Relaxed structures: amorphous Si56Ca32Y12 oxide

A learned potential made each cell by melting and quenching, and DFT then relaxed it at 0 K.

A cell of the glass, with its volume free (Ca12O60Si21Y4), relaxed in r2SCAN+rVV10:
97
Lattice="10.9712 0 0 0 10.9712 0 0 0 10.9712" pbc="T T T"
Si 7.032 3.905 0.054
O 7.57 5.432 0.185
O 5.452 3.884 0.279
O 10.755 3.454 0.387
Si 1.383 9.809 0.523
O 2.908 9.145 0.571
Si 8.49 0.552 0.87
O 10.052 5.984 0.945
O 9.176 10.089 0.868
Si 2.525 4.518 1.249
O 6.947 0.534 1.284
O 7.644 3.135 1.339
O 2.95 2.968 1.422
Ca 7.113 9.07 1.369
Ca 0.93 1.714 1.525
Si 10.647 4.585 1.514
Y 5.57 5.992 1.521
O 5.085 8.246 1.585
O 9.443 1.456 1.916
O 3.453 5.682 1.921
O 4.184 10.847 1.922
Ca 5.141 2.071 1.984
Ca 10.128 8.398 1.972
Si 3.918 9.249 1.969
O 0.928 10.313 1.97
O 1.146 4.89 2.14
Si 8.702 2.788 2.489
O 7.167 6.883 2.62
O 9.758 3.977 2.756
O 5.924 4.2 3.243
O 3.115 8.691 3.239
O 8.161 9.05 3.623
O 1.287 1.501 3.766
Ca 2.512 6.62 3.842
O 7.954 2.48 3.894
O 9.457 6.849 3.88
Si 7.888 7.452 3.917
O 0.435 8.53 3.943
Y 1.839 10.288 4.012
O 5.453 1.972 4.403
Si 6.513 3.3 4.417
O 1.033 3.944 4.896
Si 10.542 7.572 4.896
Si 1.527 2.413 5.054
O 0.64 6.371 5.194
O 3.782 10.916 5.231
O 7.326 7.263 5.419
Si 4.317 1.43 5.474
O 3.082 2.499 5.461
O 7.1 3.722 5.851
O 3.192 6.949 5.93
Ca 8.122 9.561 5.88
Si 0.486 4.993 6.001
O 1.163 10.259 6.087
Y 8.979 2.627 6.22
O 9.541 0.336 6.287
O 0.546 1.889 6.276
O 9.844 8.027 6.259
O 9.948 4.699 6.469
Si 0.128 0.323 6.728
O 5.025 1.727 6.9
Ca 3.261 9.259 7.02
Y 8.355 6.399 7.238
O 1.545 5.119 7.263
Si 2.754 6.317 7.331
O 5.916 10.39 7.668
O 7.49 1.451 7.9
Si 5.885 1.034 8.055
O 4.024 5.527 8.079
O 7.874 8.625 8.05
O 5.207 8.01 8.193
O 9.693 2.643 8.314
O 2.29 7.497 8.318
O 0.33 0.197 8.363
O 6.661 5.832 8.403
Si 6.413 9.076 8.59
O 3 10.723 8.713
Si 5.251 6.437 8.798
Si 1.75 0.687 9.1
Si 8.444 2.073 9.112
O 1.964 2.274 9.077
Ca 0.348 4.03 9.234
O 9.53 5.895 9.267
O 5.294 1.496 9.461
Ca 3.882 3.464 9.508
O 7.574 3.289 9.675
Ca 9.559 9.374 9.685
O 6.38 9.532 10.109
O 8.78 0.987 10.252
O 4.828 6.509 10.345
Ca 2.556 7.104 10.463
Ca 4.529 10.685 10.516
O 2.247 4.855 10.638
O 1.434 0.275 10.691
Si 8.926 6.289 10.708
O 0.5 8.638 10.861
O 8.58 7.814 10.967

A cell of the glass, with its volume free (Ca12O60Si21Y4), relaxed in r2SCAN+rVV10:
97
Lattice="10.9192 0 0 0 10.9192 0 0 0 10.9192" pbc="T T T"
O 9.454 10.783 0.078
Si 4.071 6.01 0.188
O 7.342 4.728 0.449
O 9.13 6.428 0.356
O 7.291 1.005 0.612
Si 5.731 1.191 0.564
Si 1.379 1.421 0.676
O 2.703 5.454 0.745
O 7.338 9.059 0.732
O 5.474 2.807 0.958
Ca 0.614 4.35 0.966
O 10.686 8.396 0.96
O 4.97 6.771 1.294
O 9.448 2.969 1.591
O 0.568 0.351 1.721
O 4.927 0.364 1.673
O 2.182 2.372 1.705
Ca 5.428 9.037 1.923
Ca 7.393 6.412 2.033
Ca 9.009 0.558 2.167
O 0.729 6.484 2.541
Si 10.788 7.801 2.473
Ca 2.904 6.141 2.927
Y 3.864 1.855 2.968
O 9.254 7.628 3.039
Si 9.159 3.422 3.099
Si 1.064 10.573 3.079
O 2.679 10.55 3.211
O 3.978 4.091 3.262
O 8.26 4.752 3.376
O 0.452 9.096 3.356
O 10.732 3.931 3.52
O 6.809 7.918 3.711
O 3.798 8.28 3.757
O 8.624 2.13 3.927
O 8.493 10.054 3.942
Si 8.287 8.455 4.117
O 0.44 0.539 4.324
Si 3.645 9.783 4.363
O 5.048 10.565 4.426
Si 4.855 3.984 4.609
O 5.488 2.481 4.686
O 5.805 5.25 4.782
Ca 7.066 0.79 4.893
O 2.786 1.634 4.929
Si 0.313 4.33 4.998
O 1.719 5.198 4.981
Ca 5.207 7.401 5.301
Si 1.303 1.431 5.439
Y 7.996 5.34 5.515
O 8.777 7.966 5.607
O 0.542 2.84 5.737
O 2.969 9.783 5.834
Ca 10.181 9.947 5.797
O 3.729 3.88 5.853
O 10.153 5.034 5.946
Si 2.679 4.996 6.356
Ca 4.262 1.798 6.697
O 3.586 6.313 6.685
O 6.765 6.657 6.715
O 1.216 0.547 6.788
O 8.122 10.325 6.754
O 7.966 3.773 7.115
O 0.736 9.09 7.173
Si 2.111 10.002 7.249
O 6.647 1.41 7.461
O 1.689 4.686 7.565
O 5.372 3.666 7.688
Ca 10.374 3.509 7.819
Y 7.735 8.212 7.824
Si 6.814 3.018 7.923
Ca 1.367 7.026 7.918
Si 7.937 0.441 7.98
O 3.186 0.188 8.227
Y 5.385 5.822 8.152
O 5.51 8.269 8.227
O 2.865 8.716 8.172
O 9.117 1.46 8.273
Si 4.162 8.436 9.075
O 7.502 6.162 9.152
O 7.465 10.342 9.192
O 6.917 3.041 9.584
O 9.488 4.307 9.727
O 0.265 6.832 9.711
O 3.891 6.939 9.716
O 9.1 8.54 9.72
Si 3.615 0.128 9.818
O 4.907 1.088 10.039
Si 8.417 5.368 10.223
O 4.975 4.833 10.29
O 4.178 9.548 10.254
Ca 9.143 2.084 10.479
O 0.491 2.326 10.637
Si 10.134 7.582 10.594
Si 8.277 9.81 10.583
O 2.369 0.426 10.764
Si 6.131 3.812 10.806

A cell of the glass, with its volume free (Ca12O63Si21Y6), relaxed in r2SCAN+rVV10:
102
Lattice="11.1737 0 0 0 11.1737 0 0 0 11.1737" pbc="T T T"
O 1.599 8.738 0.001
O 8.8 2.537 0.34
O 10.784 7.249 0.338
O 4.422 10.035 0.306
Si 4.588 4.307 0.625
O 5.854 3.321 0.712
Ca 3.849 7.641 0.713
O 10.131 4.758 0.845
O 8.302 6.993 1.017
Si 9.714 6.306 1.131
O 6.887 10.917 1.071
Ca 1.708 2.512 1.288
O 2.083 6.475 1.51
Si 5.595 10.058 1.454
O 10.796 10.257 1.529
Ca 8.435 9.321 1.599
O 5.982 8.499 1.673
Ca 7.56 1.646 2.008
O 10.835 1.835 2.189
O 4.12 4.846 2.159
Y 0.946 8.304 2.22
O 2.974 8.857 2.499
Si 10.527 0.318 2.614
Si 2.557 5.387 2.589
O 8.088 4.732 2.693
O 10.39 6.501 2.654
O 1.523 4.194 2.818
O 4.86 10.667 2.788
Ca 6.861 6.755 2.868
O 8.992 0.091 3.096
O 2.573 1.439 3.218
Ca 10.406 4.029 3.158
O 6.337 2.825 3.505
O 8.548 8.196 3.613
Si 3.872 9.627 3.573
Si 7.376 3.998 3.925
O 0.371 11.089 3.875
O 2.813 6.219 3.975
Si 9.797 7.276 4.025
Y 4.258 2.579 4.153
Si 1.841 0.513 4.315
O 4.84 8.571 4.358
O 11.088 8.169 4.459
O 8.722 3.219 4.607
O 2.813 10.344 4.592
O 6.672 5.071 4.895
O 4.944 0.826 5.211
O 9.599 6.144 5.154
Ca 9.292 10.395 5.237
O 3.536 4.112 5.431
Si 3.115 5.642 5.473
O 1.802 1.192 5.761
Si 5.13 8.045 5.862
Si 8.638 2.482 6.081
O 4.343 6.594 6.083
O 6.692 7.717 6.079
O 7.2 10.569 6.144
Si 6.228 0.666 6.165
O 9.762 1.384 6.229
O 7.092 2.041 6.173
O 1.87 6.094 6.426
Y 11.036 6.99 6.638
Ca 3.33 11.066 6.827
Y 7.183 5.701 6.913
O 4.406 8.999 6.946
O 8.679 3.729 7.174
O 9.76 9.122 7.156
Ca 0.53 1.896 7.429
O 1.153 8.799 7.398
O 5.398 0.688 7.591
O 0.072 4.182 7.831
Ca 7.347 8.953 7.845
O 9.302 6.097 7.872
Y 2.962 7.473 7.948
Si 9.739 4.561 8.148
Si 11.045 9.587 8.056
O 0.178 11.107 8.43
O 2.583 2.055 8.613
O 6.22 6.974 8.64
O 6.24 4.499 8.726
O 3.815 5.613 8.737
Si 6.004 0.591 9.083
O 7.446 1.192 9.237
O 3.36 10.75 9.156
Ca 1.982 4.308 9.328
Si 5.331 5.768 9.278
O 1.166 6.715 9.303
O 5.933 10.132 9.384
O 10.768 8.891 9.553
O 9.232 4.136 9.655
O 4.005 8.213 9.719
Si 3.257 1.194 9.778
Si 4.405 9.724 9.896
O 4.912 1.432 9.981
Y 7.127 3.112 10.141
Si 0.578 7.805 10.323
O 0.274 2.937 10.611
Ca 0.646 10.859 10.694
Si 10.004 3.465 10.991
O 5.147 5.681 10.967
O 2.415 0.939 11.1
O 3.239 3.744 11.15

A cell of the glass, with its volume free (Ca12O60Si21Y4), relaxed in r2SCAN+rVV10:
97
Lattice="10.7866 0 0 0 10.7866 0 0 0 10.7866" pbc="T T T"
O 8.969 7.007 0.2
Ca 2.1 8.146 0.191
Ca 8.128 2.106 0.288
O 3.793 2.527 0.464
O 0.474 9.85 0.493
O 5.007 5.018 0.566
O 4.678 9.579 0.576
Si 0.535 0.664 0.677
O 1.613 6.033 0.935
O 7.073 0.001 0.983
O 7.422 4.34 1.093
O 9.919 1.199 1.293
O 1.822 3.547 1.381
Ca 9.088 9.377 1.395
O 10.284 4.8 1.558
O 1.688 1.11 1.798
Si 2.988 2.158 1.829
Si 1.063 4.863 1.95
O 7.162 7.778 1.953
Si 4.189 10.086 2.075
Y 8.51 5.9 2.246
O 4.181 0.871 2.268
O 2.776 9.329 2.318
Ca 5.394 4.247 2.71
O 4.839 6.961 2.887
Si 6.088 8.01 3.081
O 5.341 9.493 3.103
O 3.402 3.011 3.21
Ca 10.532 2.171 3.346
O 8.832 10.489 3.334
Ca 6.72 0.645 3.357
O 9.357 7.43 3.539
O 1.296 4.825 3.556
O 7.005 2.775 3.653
O 0.492 9.468 3.68
Si 2.061 9.073 3.82
O 7.105 5.321 3.914
O 2.281 7.445 3.89
Si 3.734 6.753 4.122
O 3.729 5.137 4.21
O 9.344 3.823 4.401
Si 2.468 3.891 4.352
Si 9.969 10.149 4.405
O 6.912 8.128 4.541
Si 7.726 3.905 4.578
O 1.488 2.6 4.775
Si 8.531 7.857 4.815
O 2.8 9.881 4.982
O 5.449 0.694 5.167
O 10.399 0.643 5.264
O 4.507 7.469 5.311
O 9.263 9.142 5.509
O 8.44 6.747 6.022
O 4.501 3.165 6.068
O 7.307 4.028 6.134
O 2.312 4.45 6.075
Ca 6.219 6.106 6.074
Ca 0.062 4.005 6.152
Y 4.8 9.459 6.191
Ca 1.713 0.77 6.275
Si 4.989 1.629 6.36
O 0.041 7.278 6.829
Si 3.606 4.181 7.027
O 7.01 10.064 7.067
O 3.863 0.751 7.174
O 4.337 5.62 7.303
Si 9.403 6.708 7.34
O 2.617 7.774 7.4
Ca 9.624 10.64 7.382
O 6.174 1.76 7.529
O 0.82 9.69 7.648
O 0.014 2.225 7.655
O 5.178 7.997 7.838
Si 1.07 8.112 7.837
O 9.577 5.212 7.891
Ca 7.999 3.315 8.093
Si 3.92 7.047 8.122
Si 6.883 0.39 8.174
O 3.465 3.526 8.465
O 8.621 7.605 8.462
O 8.241 0.948 8.834
Si 0.208 2.709 9.205
Ca 4.475 1.81 9.341
O 1.122 4.065 9.345
O 0.728 7.436 9.287
O 5.838 -0.001 9.408
O 3.476 6.682 9.616
O 6.411 3.314 9.741
O 6.954 5.921 9.692
O 9.585 3.283 9.824
Si 7.82 7.294 9.865
O 0.855 1.455 10.048
Y 10.496 5.538 10.093
O 7.033 8.653 10.212
Y 3.056 4.596 10.439
Si 6.398 4.656 10.649
Si 6.183 9.914 10.753

A cell of the glass, with its volume free (Ca12O60Si21Y4), relaxed in r2SCAN+rVV10:
97
Lattice="10.9288 0 0 0 10.9288 0 0 0 10.9288" pbc="T T T"
Si 8.141 0.93 0.101
O 10.517 4.381 0.321
O 2.238 4.658 0.336
O 7.835 7.404 0.341
O 4.028 2.7 0.351
Ca 5.115 6.59 0.387
O 0.765 6.891 0.442
O 2.17 0.195 0.48
O 5.642 9.197 0.532
Si 0.779 5.312 0.849
O 6.8 0.688 1.042
Y 6.197 3.241 0.955
O 9.439 0.927 1.061
Si 3.334 3.827 1.253
O 7.556 4.931 1.372
Si 5.818 10.403 1.517
Si 7.845 6.506 1.643
O 4.523 4.805 1.724
Si 2.901 10.772 1.848
O 4.467 0.26 1.869
O 0.224 9.977 1.99
O 2.836 9.18 2.242
Si 10.337 0.376 2.262
Ca 9.477 4.069 2.361
O 6.432 7.055 2.382
Y 0.24 7.806 2.438
O 2.486 3.233 2.53
O 0.603 5.292 2.483
O 9.181 6.691 2.526
O 0.161 1.817 2.7
O 6.425 9.775 2.922
O 2.438 0.688 3.173
O 6.91 2.502 3.239
Si 1.64 2.084 3.343
O 9.358 0.026 3.543
Si 6.189 8.221 3.484
O 2.084 7.192 3.712
Si 3.058 8.458 3.692
O 4.617 8.116 3.903
O 8.255 4.555 4.331
Ca 1.98 4.96 4.279
O 10.315 8.55 4.384
Ca 7.298 0.354 4.489
Si 7.146 3.435 4.552
O 7.133 8.037 4.722
O 1.704 2.645 4.839
Si 9.997 10.058 4.811
Ca 9.067 6.635 4.861
O 2.567 9.361 4.931
O 5.659 3.827 5.154
O 0.421 10.909 5.216
Ca 3.943 1.545 5.56
O 7.744 2.364 5.729
O 3.718 5.586 5.67
O 5.611 0.085 5.973
O 0.526 5.57 6.014
Si 1.641 10.13 6.046
O 8.918 10.336 5.958
Si 4.688 4.498 6.319
Ca 2.288 7.284 6.351
O 2.477 0.409 6.64
Ca 6.02 7.601 6.6
O 8.217 6.857 6.792
Ca 0.847 1.951 6.925
O 0.868 9.109 7.032
O 3.972 3.261 7.069
O 3.931 8.528 7.171
Si 7.957 2.244 7.348
O 5.694 5.309 7.37
Si 6.098 10.755 7.486
Si 0.609 5.31 7.618
O 9.462 1.768 7.748
O 7.076 9.461 7.691
O 6.897 1.183 7.938
O 7.658 3.691 8.079
O 0.875 3.8 8.134
Y 9.481 10.233 8.099
Si 8.835 6.701 8.224
O 10.045 5.611 8.344
O 1.662 6.34 8.274
O 4.962 10.498 8.642
Si 6.599 4.83 8.658
Si 4.095 9.074 8.665
O 9.31 8.114 8.876
O 1.935 1.385 9.081
O 7.555 6.091 9.082
Ca 3.044 3.28 9.195
Ca 9.774 3.49 9.445
O 4.986 7.892 9.387
Ca 0.755 8.044 9.405
O 2.704 9.527 9.439
O 0.27 10.334 9.56
Si 1.767 10.91 9.813
O 5.687 4.488 9.924
Y 7.057 8.743 9.858
O 8.232 10.666 9.962
O 7.961 2.465 10.598

A cell of the glass, with its volume free (Ca12O60Si21Y4), relaxed in r2SCAN+rVV10:
97
Lattice="11.1021 0 0 0 11.1021 0 0 0 11.1021" pbc="T T T"
O 8.881 4.446 0.034
O 4.428 3.158 0.082
O 0.733 8.153 0.051
O 9.254 0.262 0.19
O 6.361 6.103 0.183
Si 9.793 5.752 0.328
Si 2.227 1.172 0.438
Si 3.09 3.976 0.437
O 1.899 2.784 0.548
O 0.835 0.361 0.626
Si 7.222 7.331 0.708
O 5.184 10.356 0.709
O 8.824 7.023 0.79
O 3.528 7.851 1.084
Si 10.412 0.699 1.198
O 10.828 5.615 1.525
O 3.197 0.567 1.623
Ca 7.93 2.599 1.616
O 10.261 2.229 1.678
O 3.148 4.548 1.932
Ca 5.215 5.559 2.134
Ca 10.878 7.914 2.078
Si 4.558 10.834 2.135
O 6.694 7.557 2.272
Ca 0.661 3.729 2.405
O 10.238 10.766 2.511
Ca 4.087 2.608 2.622
Si 3.207 8.168 2.583
O 6.196 3.585 2.816
O 5.442 0.798 2.89
O 4.003 9.588 3.041
O 7.819 9.808 3.016
O 1.682 8.441 3.082
O 1.864 2.196 3.513
O 3.83 6.941 3.503
Si 7.465 8.322 3.488
Si 8.945 10.91 3.515
O 8.273 1.252 3.61
O 8.861 7.483 3.741
Y 6.425 2.186 4.532
O 6.552 8.299 4.843
O 4.023 2.721 4.894
Ca 1.949 9.661 4.947
O 9.531 10.304 4.9
Si 2.493 2.089 4.971
O 10.282 5.604 5.054
Si 3.503 6.555 5.062
Si 9.18 6.71 5.203
O 2.918 0.517 5.446
O 2.6 5.285 5.353
O 5.053 6.131 5.554
O 5.688 0.603 5.841
O 7.722 6.198 5.758
O 2.979 7.877 5.82
Si 6.354 7.05 5.934
O 1.546 2.617 6.158
O 6.651 3.638 6.154
O 9.579 7.968 6.162
Ca 0.71 4.682 6.33
Si 9.749 9.569 6.319
Si 4.225 0.487 6.51
O 0.268 9.785 6.636
Ca 4.07 4 6.745
O 4.268 10.088 7.084
Ca 6.563 10.079 7.197
O 6.092 7.677 7.392
O 8.793 10.206 7.426
O 3.936 1.608 7.662
Si 6.918 3.29 7.679
Y 3.641 8.234 7.919
O 7.262 1.743 7.97
O 1.943 4.219 8.224
Si 0.505 9.871 8.302
Ca 1.594 1.89 8.38
O 3.897 5.989 8.354
O 5.534 3.689 8.502
O 7.943 4.319 8.564
O 0.012 0.221 8.74
O 2.025 9.545 8.665
O 10.692 8.61 8.842
O 1.564 6.85 8.879
Si 2.5 5.492 9.007
Ca 6.039 5.884 9.108
Y 8.882 0.613 9.208
O 9.838 2.626 9.308
O 6.421 10.806 9.514
Y 5.258 1.772 9.608
Si 8.582 3.453 9.845
Si 0.298 7.478 9.776
O 4.67 8.798 9.77
O 10.411 6.197 9.986
O 2.958 0.864 10.152
O 7.437 2.462 10.49
Si 5.833 9.643 10.486
O 2.633 5.163 10.574
O 7.068 8.678 10.943
Ca 2.648 9.414 10.882
